Relaxed surfaces of InRuO4 (P2/c)

Miller indices refer to the conventional cell with roughly a = 4.7 Å, b = 5.7 Å, c = 5.0 Å, beta = 90.8°. A slab's termination, or an adsorbate's site, needn't be the most stable one. Unless it was free, the lattice is the bulk crystal's, which may come from another functional.

A (11-1) slab with H added as an adsorbate (HIn6O24Ru6, net moment 1 μB), relaxed in RPBE with the first 22 atoms held:
37
Lattice="6.9356 0 0 -3.0933 6.9119 0 0 0 22.9001" pbc="T T F"
O 2.174 4.937 6.131
O -0.547 5.058 6.09
O 4.588 2.937 6.279
O 2.628 0.697 6.837
O 0.376 2.426 6.882
In 2.506 2.916 6.884
Ru 0.92 6.076 6.867
Ru -1.06 3.712 7.307
In 0.625 0.256 7.434
O 5.414 0.252 7.722
O 4.535 5.062 8.105
O 0.402 4.967 8.299
O 5.43 3.012 9.116
O 2.645 3.091 9.059
O 0.767 0.97 9.519
In 5.569 0.951 9.882
Ru 4.057 4.307 9.867
O 3.476 0.538 10.137
O 2.711 5.634 10.262
Ru 2.13 1.865 10.533
In 0.618 5.221 10.517
O -1.516 5.202 10.881
O 0.752 3.149 11.231
O 3.545 3.069 11.343
O 5.799 1.153 12.108
O 1.653 1.12 12.31
O 0.768 5.778 12.781
Ru 0.188 2.365 13.006
In -1.377 5.908 12.974
In 3.656 3.258 13.509
O -1.183 3.7 13.487
Ru 5.262 0.119 13.618
O 3.559 5.511 13.606
H 1.32 4.386 13.663
O 1.556 3.469 14.007
O 3.963 1.228 14.282
O -0.138 1.147 14.382

A (11-1) slab with H added as an adsorbate (HIn6O24Ru6, net moment 0.9 μB), relaxed in RPBE with the first 22 atoms held:
37
Lattice="6.9356 0 0 -3.0933 6.9119 0 0 0 22.9001" pbc="T T F"
O 2.174 4.937 6.131
O -0.547 5.058 6.09
O 4.588 2.937 6.279
O 2.628 0.697 6.837
O 0.376 2.426 6.882
In 2.506 2.916 6.884
Ru 0.92 6.076 6.867
Ru -1.06 3.712 7.307
In 0.625 0.256 7.434
O 5.414 0.252 7.722
O 4.535 5.062 8.105
O 0.402 4.967 8.299
O 5.43 3.012 9.116
O 2.645 3.091 9.059
O 0.767 0.97 9.519
In 5.569 0.951 9.882
Ru 4.057 4.307 9.867
O 3.476 0.538 10.137
O 2.711 5.634 10.262
Ru 2.13 1.865 10.533
In 0.618 5.221 10.517
O -1.516 5.202 10.881
O 3.572 3.057 11.336
O 0.793 3.168 11.289
O 5.78 1.236 12.156
O 1.647 1.099 12.334
O 0.792 5.931 12.69
In -1.318 5.898 12.943
Ru 0.274 2.442 13.113
In 3.629 3.269 13.448
Ru 5.365 0.005 13.532
O 3.579 5.515 13.525
O -1.191 3.763 13.563
O 1.595 3.268 14.109
O -0.277 1.184 14.424
O 3.923 1.272 14.401
H 4.35 1.48 15.253
